Relaxed crystal structures

Rh3SnTe5 (P2/m), relaxed in r2SCAN:
{"group": "P2/m", "cell": {"a": 5.423, "b": 4.047, "c": 19.363, "beta": 90.84}, "sites": [["Rh", "1a", 0, 0, 0], ["Rh", "1h", 0.5, 0.5, 0.5], ["Rh", "2m", 0.0049, 0, 0.6665], ["Rh", "2n", 0.4934, 0.5, 0.8347], ["Sn", "2m", 0.2291, 0, 0.2111], ["Te", "2m", 0.2065, 0, 0.8769], ["Te", "2m", 0.2201, 0, 0.5437], ["Te", "2n", 0.2764, 0.5, 0.7141], ["Te", "2n", 0.2818, 0.5, 0.046], ["Te", "2n", 0.2813, 0.5, 0.3751]]}

TbRhSn (P-62m), relaxed in r2SCAN:
{"group": "P-62m", "cell": {"a": 7.522, "c": 3.86}, "sites": [["Tb", "3f", 0.4074, 0, 0], ["Rh", "1a", 0, 0, 0], ["Rh", "2d", "1/3", "2/3", 0.5], ["Sn", "3g", 0.7402, 0, 0.5]]}

RhSn2 (Cmce), relaxed in r2SCAN:
{"group": "Cmce", "cell": {"a": 12.304, "b": 6.326, "c": 6.331}, "sites": [["Rh", "8d", 0.1181, 0, 0], ["Sn", "8e", 0.25, 0.2465, 0.25], ["Sn", "8f", 0, 0.1631, 0.6631]]}

NdRh2Sn4 (Pnma), relaxed in r2SCAN:
{"group": "Pnma", "cell": {"a": 18.527, "b": 4.491, "c": 7.212}, "sites": [["Nd", "4c", 0.1418, 0.25, 0.0018], ["Rh", "4c", 0.2124, 0.25, 0.5163], ["Rh", "4c", 0.4662, 0.25, 0.7519], ["Sn", "4c", 0.0669, 0.25, 0.4768], ["Sn", "4c", 0.3042, 0.25, 0.2227], ["Sn", "4c", 0.3185, 0.25, 0.803], ["Sn", "4c", 0.4682, 0.25, 0.3682]]}

Tb2Rh3Sn5 (Cmc21), relaxed in r2SCAN:
{"group": "Cmc2_1", "cell": {"a": 4.414, "b": 26.408, "c": 7.226}, "sites": [["Tb", "4a", 0, 0.0247, 0], ["Tb", "4a", 0, 0.3282, 0.022], ["Rh", "4a", 0, 0.1064, 0.7457], ["Rh", "4a", 0, 0.2775, 0.5301], ["Rh", "4a", 0, 0.4495, 0.7776], ["Sn", "4a", 0, 0.0962, 0.3755], ["Sn", "4a", 0, 0.2053, 0.8154], ["Sn", "4a", 0, 0.2102, 0.2427], ["Sn", "4a", 0, 0.3799, 0.4933], ["Sn", "4a", 0, 0.4525, 0.1614]]}

Ho3Rh9Sn3Si2 (P-62m), relaxed in r2SCAN:
{"group": "P-62m", "cell": {"a": 9.722, "c": 3.482}, "sites": [["Ho", "3f", 0.3988, 0, 0], ["Rh", "3g", 0.1651, 0, 0.5], ["Rh", "6k", 0.1845, 0.7015, 0.5], ["Sn", "3f", 0.7599, 0, 0], ["Si", "2c", "1/3", "2/3", 0]]}
